Relaxed structures from a DFT study of Cl substituting for Al at the metastable form of the Σ5 (310)[001] symmetric tilt grain boundary in θ-CuAl2

They can include metastable forms and reference structures, such as a clean host or a free molecule. Learned potentials proposed many of the starting structures, and made any amorphous part.

A slab (Al111ClCu56), relaxed in r2SCAN with the first 24 atoms held:
168
Lattice="9.5995 0 0 -2.3999 9.4891 0 0 0 39.15" pbc="T T F"
Al 1.202 6.825 18.48
Al 6.001 6.825 18.48
Al 1.202 3.579 18.765
Al 6.001 3.579 18.765
Cu 0.028 1.049 19.015
Cu 2.376 1.049 19.015
Cu 4.827 1.049 19.015
Cu 7.175 1.049 19.015
Al -1.198 5.928 19.406
Al 3.602 5.928 19.406
Al 3.602 2.924 19.927
Al 8.401 2.924 19.927
Al -1.198 8.62 20.423
Al 3.602 8.62 20.423
Al 1.202 2.212 21.069
Al 6.001 2.212 21.069
Al 3.602 0.432 21.234
Al 8.401 0.432 21.234
Cu 0.023 4.559 21.152
Cu 2.381 4.559 21.152
Cu 4.822 4.559 21.152
Cu 7.181 4.559 21.152
Al 1.202 6.794 21.172
Al 6.001 6.794 21.172
Al -1.212 6.895 6.513
Al 3.587 6.893 6.513
Al 1.187 7.229 7.512
Al 5.987 7.228 7.512
Cu 2.388 5.012 7.649
Cu 7.188 5.012 7.649
Cu -0.012 5.013 7.653
Cu 4.788 5.012 7.652
Al 1.188 2.91 8.121
Al 5.988 2.909 8.119
Al -1.201 8.994 8.103
Al 3.599 8.994 8.102
Al 3.589 3.431 9.23
Al 8.387 3.431 9.23
Al -1.211 6.535 9.285
Al 3.589 6.534 9.285
Cu -0.006 1.212 9.484
Cu 2.388 1.215 9.485
Cu 4.794 1.213 9.483
Cu 7.188 1.215 9.484
Al 1.191 8.52 9.843
Al 5.991 8.52 9.842
Al 1.191 5.28 9.906
Al 5.992 5.28 9.905
Al 1.189 2.845 11.062
Al 5.989 2.844 11.062
Al -1.212 9.161 11.145
Al 3.589 9.162 11.143
Cu -0.009 6.916 11.445
Cu 2.392 6.915 11.447
Cu 4.791 6.916 11.446
Cu 7.192 6.915 11.448
Al 3.594 4.649 11.647
Al 8.393 4.647 11.646
Al 3.593 1.508 11.714
Al 8.392 1.507 11.714
Al 1.193 8.573 12.938
Al 5.993 8.572 12.938
Al 1.189 5.338 13.036
Al 5.988 5.339 13.037
Cu -0.008 3.109 13.312
Cu 2.388 3.112 13.308
Cu 4.792 3.11 13.312
Cu 7.187 3.112 13.309
Al 1.192 0.87 13.554
Al 5.992 0.871 13.553
Al -1.203 7.138 13.666
Al 3.596 7.139 13.665
Al 3.588 1.517 14.886
Al 8.387 1.518 14.885
Al 3.594 4.732 14.897
Al 8.394 4.731 14.898
Cu -0.01 8.787 15.167
Cu 2.402 8.787 15.165
Cu 4.79 8.787 15.168
Cu 7.201 8.787 15.167
Al 1.198 6.545 15.448
Al 5.999 6.545 15.448
Al 1.198 3.379 15.559
Al 5.998 3.38 15.559
Al 1.202 0.954 16.744
Al 5.999 0.956 16.744
Al -1.202 7.304 16.874
Al 3.596 7.304 16.874
Cu -0.005 5.03 17.146
Cu 2.407 5.031 17.148
Cu 4.795 5.031 17.146
Cu 7.207 5.032 17.149
Al 3.605 2.715 17.243
Al 8.405 2.716 17.243
Al 1.201 9.152 17.329
Al 6 9.153 17.33
Al 3.604 2.856 22.686
Al 8.401 2.858 22.688
Al -1.195 6.097 22.712
Al 3.602 6.099 22.706
Cu 0.003 8.316 22.797
Cu 2.403 8.318 22.806
Cu 4.803 8.314 22.798
Cu 7.204 8.314 22.803
Al 1.203 0.983 23.328
Al 6.003 0.983 23.333
Al 1.199 4.27 23.367
Al 5.998 4.273 23.371
Al 3.604 0.333 24.539
Al 8.402 0.335 24.53
Al 1.207 6.721 24.461
Al 6.01 6.727 24.475
Cu 0.001 2.596 24.867
Cu 2.404 2.598 24.87
Cu 4.799 2.597 24.871
Cu 7.2 2.6 24.876
Al -1.205 4.856 25.119
Al 3.599 4.857 25.113
Al 3.603 8.04 25.109
Al -1.196 8.052 25.108
Al 6.004 0.941 26.385
Al 1.204 0.954 26.391
Al 1.198 4.185 26.466
Al 6 4.184 26.486
Cu 0.003 6.438 26.713
Cu 2.406 6.426 26.724
Cu 4.804 6.426 26.728
Cu 7.207 6.437 26.749
Al 1.203 8.666 26.981
Al 5.997 8.67 26.962
Al 8.4 2.341 27.089
Al 3.603 2.356 27.094
Al -1.193 4.771 28.267
Al 3.599 4.783 28.298
Al -1.182 7.974 28.387
Al 3.602 7.961 28.384
Cu 0.007 0.711 28.619
Cu 2.398 0.726 28.61
Cu 4.816 0.725 28.619
Cu 7.194 0.705 28.596
Al 1.199 2.978 28.857
Al 6.006 2.968 28.878
Al 1.216 6.099 28.96
Al 5.991 6.093 28.98
Al 1.213 8.565 30.104
Al 5.98 8.569 30.108
Al 3.594 2.255 30.178
Al 8.408 2.266 30.162
Cu 0.001 4.495 30.473
Cu 4.787 4.475 30.54
Cu 2.371 4.467 30.563
Cu 7.216 4.5 30.565
Al -1.155 6.719 30.808
Al 3.545 6.68 30.824
Al 1.208 0.441 30.869
Al 5.992 0.449 30.916
Al 6.001 6.196 31.898
Al 6.018 2.894 32.149
Al 1.139 5.976 32.183
Cu 2.36 8.194 32.325
Cu 0.002 8.284 32.315
Cu 4.777 8.261 32.324
Cu 7.179 8.339 32.318
Al 3.684 0.902 32.563
Al 8.253 0.96 32.577
Al 3.432 3.542 32.567
Al 8.567 3.602 32.553
Cl 0.076 4.794 34.121

A slab (Al111ClCu56), relaxed in r2SCAN with the first 24 atoms held:
168
Lattice="9.5995 0 0 -2.3999 9.4891 0 0 0 39.15" pbc="T T F"
Al 1.202 6.825 18.48
Al 6.001 6.825 18.48
Al 1.202 3.579 18.765
Al 6.001 3.579 18.765
Cu 0.028 1.049 19.015
Cu 2.376 1.049 19.015
Cu 4.827 1.049 19.015
Cu 7.175 1.049 19.015
Al -1.198 5.928 19.406
Al 3.602 5.928 19.406
Al 3.602 2.924 19.927
Al 8.401 2.924 19.927
Al -1.198 8.62 20.423
Al 3.602 8.62 20.423
Al 1.202 2.212 21.069
Al 6.001 2.212 21.069
Al 3.602 0.432 21.234
Al 8.401 0.432 21.234
Cu 0.023 4.559 21.152
Cu 2.381 4.559 21.152
Cu 4.822 4.559 21.152
Cu 7.181 4.559 21.152
Al 1.202 6.794 21.172
Al 6.001 6.794 21.172
Al -1.211 6.898 6.515
Al 3.589 6.897 6.515
Al 1.189 7.232 7.513
Al 5.988 7.233 7.514
Cu -0.01 5.016 7.655
Cu 2.39 5.016 7.652
Cu 4.79 5.016 7.656
Cu 7.19 5.017 7.653
Al 1.19 2.913 8.122
Al 5.99 2.913 8.123
Al -1.197 8.999 8.103
Al 3.602 8.998 8.104
Al 3.59 3.434 9.231
Al 8.39 3.434 9.232
Al -1.209 6.54 9.287
Al 3.59 6.539 9.287
Cu -0.004 1.216 9.486
Cu 2.391 1.219 9.487
Cu 4.796 1.215 9.485
Cu 7.19 1.219 9.487
Al 1.193 8.523 9.842
Al 5.993 8.523 9.843
Al 1.193 5.285 9.907
Al 5.993 5.285 9.908
Al 1.191 2.848 11.064
Al 5.991 2.848 11.064
Al -1.209 9.165 11.145
Al 3.59 9.164 11.145
Cu -0.007 6.919 11.447
Cu 2.393 6.918 11.45
Cu 4.792 6.919 11.447
Cu 7.193 6.919 11.449
Al 3.595 4.652 11.649
Al 8.395 4.651 11.648
Al 3.594 1.509 11.717
Al 8.395 1.509 11.716
Al 1.194 8.574 12.94
Al 5.994 8.574 12.94
Al 1.189 5.341 13.038
Al 5.99 5.341 13.036
Cu -0.006 3.112 13.312
Cu 2.389 3.114 13.31
Cu 4.794 3.113 13.312
Cu 7.189 3.114 13.31
Al 1.194 0.872 13.554
Al 5.993 0.873 13.553
Al -1.202 7.141 13.668
Al 3.598 7.14 13.667
Al 3.589 1.519 14.885
Al 8.389 1.518 14.885
Al 3.595 4.732 14.899
Al 8.395 4.732 14.898
Cu -0.01 8.789 15.169
Cu 2.402 8.789 15.166
Cu 4.79 8.789 15.168
Cu 7.202 8.789 15.167
Al 1.199 6.547 15.449
Al 5.999 6.547 15.448
Al 1.199 3.381 15.561
Al 5.998 3.38 15.561
Al 1.2 0.956 16.745
Al 6 0.956 16.745
Al -1.203 7.306 16.877
Al 3.596 7.307 16.876
Cu -0.005 5.031 17.147
Cu 2.407 5.033 17.149
Cu 4.794 5.032 17.147
Cu 7.207 5.031 17.148
Al 3.603 2.716 17.242
Al 8.404 2.716 17.242
Al 1.201 9.153 17.33
Al 6 9.153 17.33
Al 3.605 2.848 22.688
Al 8.403 2.853 22.687
Al -1.195 6.101 22.703
Al 3.603 6.101 22.703
Cu 0.004 8.319 22.801
Cu 2.402 8.319 22.797
Cu 4.802 8.32 22.796
Cu 7.203 8.317 22.796
Al 1.204 0.98 23.333
Al 6 0.982 23.337
Al 1.202 4.26 23.366
Al 5.999 4.26 23.367
Al 1.205 6.722 24.445
Al 6.005 6.722 24.444
Al 8.405 0.326 24.546
Al 3.604 0.326 24.56
Cu 0.001 2.586 24.872
Cu 2.405 2.586 24.875
Cu 4.805 2.587 24.88
Cu 7.205 2.59 24.877
Al -1.194 4.85 25.105
Al 3.602 4.848 25.101
Al -1.197 8.045 25.096
Al 3.604 8.06 25.092
Al 1.211 0.935 26.41
Al 6.001 0.935 26.417
Al 1.201 4.19 26.455
Al 6.008 4.188 26.47
Cu 0.003 6.436 26.709
Cu 7.214 6.436 26.709
Cu 2.402 6.452 26.69
Cu 4.807 6.45 26.684
Al 1.197 8.671 27.009
Al 6.012 8.668 26.996
Al 3.605 2.299 27.099
Al 8.408 2.311 27.094
Al -1.193 4.763 28.239
Al 3.613 4.769 28.151
Al -1.186 7.94 28.425
Al 3.603 7.969 28.36
Cu 0.025 0.69 28.64
Cu 7.19 0.702 28.65
Cu 2.408 0.697 28.683
Cu 4.801 0.71 28.696
Al 1.205 2.923 28.82
Al 6.002 2.937 28.847
Al 6.02 6.128 28.92
Al 1.19 6.151 28.939
Al 6.001 8.561 30.13
Al 8.406 2.233 30.201
Al 1.215 8.536 30.212
Cu 2.419 4.491 30.325
Al 3.606 2.233 30.371
Cu 4.792 4.519 30.356
Cu 0.006 4.447 30.463
Cu 7.201 4.471 30.49
Al -1.156 6.663 30.841
Al 3.561 6.744 30.757
Al 1.24 0.39 30.962
Al 5.979 0.455 30.987
Al 1.337 2.909 32.018
Al 5.965 6.043 32.01
Al 5.865 2.974 32.075
Al 1.237 5.911 32.069
Cu 4.821 8.241 32.331
Cu 7.188 8.198 32.331
Cu 0.008 8.121 32.429
Cu 2.412 8.166 32.42
Al 8.452 0.894 32.591
Al 8.416 3.598 32.595
Al 3.584 4.461 32.629
Cl 1.202 9.091 34.112

A slab (Al111ClCu56), relaxed in r2SCAN with the first 24 atoms held:
168
Lattice="9.5995 0 0 -2.3999 9.4891 0 0 0 39.15" pbc="T T F"
Al 1.202 6.825 18.48
Al 6.001 6.825 18.48
Al 1.202 3.579 18.765
Al 6.001 3.579 18.765
Cu 0.028 1.049 19.015
Cu 2.376 1.049 19.015
Cu 4.827 1.049 19.015
Cu 7.175 1.049 19.015
Al -1.198 5.928 19.406
Al 3.602 5.928 19.406
Al 3.602 2.924 19.927
Al 8.401 2.924 19.927
Al -1.198 8.62 20.423
Al 3.602 8.62 20.423
Al 1.202 2.212 21.069
Al 6.001 2.212 21.069
Al 3.602 0.432 21.234
Al 8.401 0.432 21.234
Cu 0.023 4.559 21.152
Cu 2.381 4.559 21.152
Cu 4.822 4.559 21.152
Cu 7.181 4.559 21.152
Al 1.202 6.794 21.172
Al 6.001 6.794 21.172
Al -1.215 6.896 6.514
Al 3.584 6.894 6.513
Al 1.185 7.23 7.513
Al 5.984 7.229 7.511
Cu -0.014 5.013 7.654
Cu 2.386 5.013 7.651
Cu 4.786 5.013 7.653
Cu 7.186 5.014 7.651
Al 1.186 2.91 8.121
Al 5.985 2.91 8.122
Al -1.201 8.996 8.103
Al 3.595 8.995 8.103
Al 3.586 3.432 9.229
Al 8.386 3.431 9.23
Al -1.213 6.537 9.286
Al 3.587 6.535 9.286
Cu -0.008 1.213 9.485
Cu 2.387 1.216 9.486
Cu 4.792 1.214 9.485
Cu 7.187 1.215 9.485
Al 1.19 8.521 9.844
Al 5.989 8.52 9.842
Al 1.189 5.281 9.907
Al 5.989 5.282 9.906
Al 1.188 2.846 11.063
Al 5.988 2.846 11.063
Al -1.213 9.162 11.145
Al 3.587 9.162 11.143
Cu -0.011 6.917 11.446
Cu 2.391 6.915 11.449
Cu 4.79 6.917 11.447
Cu 7.19 6.916 11.448
Al 3.592 4.649 11.647
Al 8.392 4.648 11.646
Al 3.592 1.507 11.717
Al 8.39 1.508 11.715
Al 1.191 8.571 12.939
Al 5.992 8.573 12.938
Al 1.187 5.34 13.036
Al 5.987 5.34 13.036
Cu -0.008 3.11 13.312
Cu 2.387 3.113 13.31
Cu 4.792 3.111 13.312
Cu 7.187 3.113 13.31
Al 1.193 0.871 13.554
Al 5.992 0.871 13.552
Al -1.204 7.139 13.666
Al 3.596 7.139 13.666
Al 3.588 1.517 14.885
Al 8.387 1.517 14.884
Al 3.594 4.732 14.898
Al 8.394 4.732 14.897
Cu -0.011 8.787 15.168
Cu 2.401 8.788 15.166
Cu 4.789 8.788 15.166
Cu 7.201 8.788 15.166
Al 1.198 6.546 15.448
Al 6 6.546 15.448
Al 1.198 3.379 15.56
Al 5.999 3.38 15.561
Al 1.199 0.954 16.746
Al 6 0.955 16.745
Al -1.203 7.305 16.876
Al 3.598 7.304 16.872
Cu -0.005 5.03 17.146
Cu 2.408 5.031 17.149
Cu 4.795 5.032 17.145
Cu 7.207 5.032 17.148
Al 3.607 2.717 17.242
Al 8.404 2.716 17.242
Al 1.201 9.151 17.33
Al 5.999 9.152 17.33
Al 3.602 2.858 22.695
Al 8.405 2.853 22.688
Al -1.193 6.1 22.705
Al 3.605 6.102 22.698
Cu 0.004 8.32 22.803
Cu 2.405 8.322 22.792
Cu 4.804 8.319 22.794
Cu 7.206 8.321 22.798
Al 1.208 0.987 23.337
Al 6.002 0.984 23.338
Al 1.198 4.26 23.369
Al 6 4.26 23.366
Al 1.206 6.72 24.44
Al 6.011 6.728 24.446
Al 8.406 0.333 24.54
Al 3.607 0.327 24.552
Cu 0.006 2.591 24.877
Cu 2.407 2.595 24.893
Cu 4.802 2.594 24.887
Cu 7.204 2.592 24.873
Al -1.197 4.842 25.108
Al 3.604 4.847 25.098
Al -1.194 8.051 25.108
Al 3.604 8.05 25.092
Al 6.006 0.949 26.404
Al 1.215 0.95 26.421
Al 1.202 4.163 26.506
Al 6.004 4.178 26.487
Cu 0.005 6.418 26.701
Cu 2.405 6.414 26.674
Cu 4.811 6.42 26.684
Cu 7.207 6.428 26.707
Al 1.186 8.661 26.982
Al 6.029 8.672 26.967
Al 3.606 2.34 27.122
Al 8.412 2.324 27.096
Al -1.198 4.756 28.242
Al 3.607 8.05 28.182
Al 3.611 4.773 28.283
Al -1.191 7.954 28.371
Cu 7.205 0.723 28.63
Cu 0.023 0.7 28.656
Cu 2.409 0.705 28.673
Cu 4.801 0.728 28.668
Al 1.259 2.952 28.931
Al 5.968 2.965 28.883
Al 1.205 6.04 28.927
Al 6.008 6.069 28.939
Al 1.2 8.463 30.073
Al 5.99 8.521 30.105
Al 8.423 2.268 30.175
Al 3.613 2.236 30.373
Al 3.61 6.775 30.432
Cu 0.015 4.457 30.474
Cu 7.214 4.482 30.493
Cu 2.414 4.508 30.605
Cu 4.772 4.477 30.604
Al -1.189 6.689 30.749
Al 5.958 0.297 30.915
Al 1.259 0.447 30.947
Al 6.088 2.81 31.96
Al 6.088 6.064 32.017
Al 0.989 5.833 32.268
Cu 2.372 7.952 32.295
Cu 4.766 8.097 32.343
Cu -0.001 8.157 32.296
Cu 7.181 8.287 32.299
Al 8.233 0.881 32.533
Al 3.72 0.732 32.6
Al 8.63 3.595 32.596
Al 3.582 5.683 32.8
Cl 3.997 1.909 34.384

A slab (Al111ClCu56), relaxed in r2SCAN with the first 24 atoms held:
168
Lattice="9.5995 0 0 -2.3999 9.4891 0 0 0 39.15" pbc="T T F"
Al 1.202 6.825 18.48
Al 6.001 6.825 18.48
Al 1.202 3.579 18.765
Al 6.001 3.579 18.765
Cu 0.028 1.049 19.015
Cu 2.376 1.049 19.015
Cu 4.827 1.049 19.015
Cu 7.175 1.049 19.015
Al -1.198 5.928 19.406
Al 3.602 5.928 19.406
Al 3.602 2.924 19.927
Al 8.401 2.924 19.927
Al -1.198 8.62 20.423
Al 3.602 8.62 20.423
Al 1.202 2.212 21.069
Al 6.001 2.212 21.069
Al 3.602 0.432 21.234
Al 8.401 0.432 21.234
Cu 0.023 4.559 21.152
Cu 2.381 4.559 21.152
Cu 4.822 4.559 21.152
Cu 7.181 4.559 21.152
Al 1.202 6.794 21.172
Al 6.001 6.794 21.172
Cl 1.192 1.285 6.076
Al -1.206 6.835 6.492
Al 3.583 6.871 6.52
Al 1.176 7.21 7.505
Al 6.001 7.217 7.487
Cu -0.001 4.981 7.668
Cu 2.377 4.982 7.655
Cu 4.785 5.001 7.661
Cu 7.195 4.999 7.669
Al 1.19 2.761 7.87
Al -1.2 9.134 7.871
Al 3.59 8.978 8.109
Al 5.987 2.911 8.153
Al 3.526 3.388 9.182
Al 8.449 3.385 9.181
Al 3.581 6.519 9.286
Al -1.201 6.582 9.257
Cu 0.011 1.2 9.514
Cu 2.37 1.202 9.517
Cu 4.785 1.203 9.483
Cu 7.193 1.204 9.484
Al 1.178 8.519 9.826
Al 6.002 8.517 9.82
Al 1.192 5.268 9.911
Al 5.991 5.271 9.907
Al 1.192 2.843 11.079
Al 5.985 2.834 11.058
Al 3.589 9.152 11.139
Al -1.213 9.173 11.171
Cu -0.01 6.931 11.432
Cu 2.39 6.918 11.449
Cu 4.791 6.91 11.439
Cu 7.194 6.92 11.424
Al 3.583 4.64 11.628
Al 8.404 4.651 11.614
Al 3.583 1.506 11.721
Al 8.401 1.505 11.719
Al 1.193 8.576 12.94
Al 5.993 8.57 12.935
Al 1.185 5.341 13.024
Al 5.99 5.348 13.032
Cu -0.009 3.122 13.324
Cu 2.389 3.12 13.328
Cu 4.791 3.116 13.302
Cu 7.189 3.121 13.291
Al 5.992 0.875 13.548
Al 1.194 0.881 13.574
Al 3.599 7.14 13.662
Al -1.204 7.151 13.655
Al 3.593 1.519 14.887
Al 8.383 1.524 14.884
Al 3.595 4.736 14.9
Al 8.393 4.742 14.895
Cu -0.009 8.786 15.174
Cu 2.402 8.788 15.165
Cu 4.79 8.792 15.163
Cu 7.201 8.79 15.17
Al 1.199 6.545 15.445
Al 6.001 6.548 15.445
Al 1.197 3.383 15.568
Al 5.999 3.383 15.552
Al 1.201 0.954 16.747
Al 5.999 0.957 16.741
Al -1.205 7.306 16.878
Al 3.6 7.304 16.869
Cu -0.005 5.035 17.15
Cu 4.795 5.031 17.143
Cu 7.207 5.032 17.145
Al 3.604 2.716 17.244
Al 8.408 2.717 17.243
Cu 2.407 5.034 17.151
Al 1.202 9.152 17.332
Al 5.998 9.151 17.33
Al 3.604 2.856 22.687
Al 8.403 2.858 22.689
Al -1.194 6.097 22.71
Al 3.606 6.097 22.708
Cu 0.004 8.315 22.799
Cu 2.404 8.315 22.799
Cu 4.804 8.315 22.802
Cu 7.204 8.315 22.801
Al 1.204 0.982 23.328
Al 6.002 0.981 23.332
Al 1.2 4.268 23.368
Al 5.998 4.269 23.369
Al 3.604 0.328 24.54
Al 8.403 0.333 24.537
Al 1.208 6.723 24.462
Al 6.007 6.723 24.467
Cu 0.003 2.593 24.87
Cu 2.405 2.592 24.87
Cu 4.801 2.592 24.873
Cu 7.202 2.596 24.872
Al -1.198 4.854 25.117
Al 3.603 4.852 25.114
Al -1.195 8.048 25.107
Al 3.604 8.046 25.107
Al 1.205 0.946 26.397
Al 6.01 0.941 26.394
Al 1.202 4.183 26.467
Al 6.003 4.184 26.478
Cu 0.006 6.431 26.723
Cu 2.407 6.428 26.72
Cu 4.806 6.432 26.721
Cu 7.208 6.438 26.731
Al 1.202 8.663 26.978
Al 6 8.671 26.979
Al 3.607 2.34 27.093
Al 8.404 2.332 27.089
Al -1.194 4.769 28.255
Al 3.615 4.78 28.266
Al -1.181 7.966 28.39
Al 3.598 7.956 28.39
Cu 0.011 0.708 28.631
Cu 2.402 0.712 28.624
Cu 4.813 0.709 28.618
Cu 7.196 0.709 28.624
Al 1.205 2.96 28.848
Al 6.005 2.961 28.86
Al 1.217 6.105 28.971
Al 5.998 6.094 28.966
Al 1.217 8.549 30.123
Al 5.996 8.553 30.109
Al 3.605 2.247 30.185
Al 8.406 2.27 30.178
Cu 0.016 4.483 30.472
Cu 2.401 4.461 30.484
Cu 4.795 4.471 30.525
Cu 7.22 4.491 30.517
Al -1.153 6.708 30.806
Al 3.571 6.681 30.806
Al 1.223 0.415 30.889
Al 5.991 0.414 30.918
Al 6.02 6.163 31.904
Al 6.018 2.907 32.114
Al 1.202 5.962 32.112
Cu 0.025 8.245 32.346
Cu 2.385 8.189 32.341
Cu 4.804 8.249 32.324
Cu 7.201 8.305 32.328
Al 3.693 0.901 32.569
Al 8.318 0.942 32.56
Al 3.388 3.569 32.569
Al 8.633 3.608 32.564
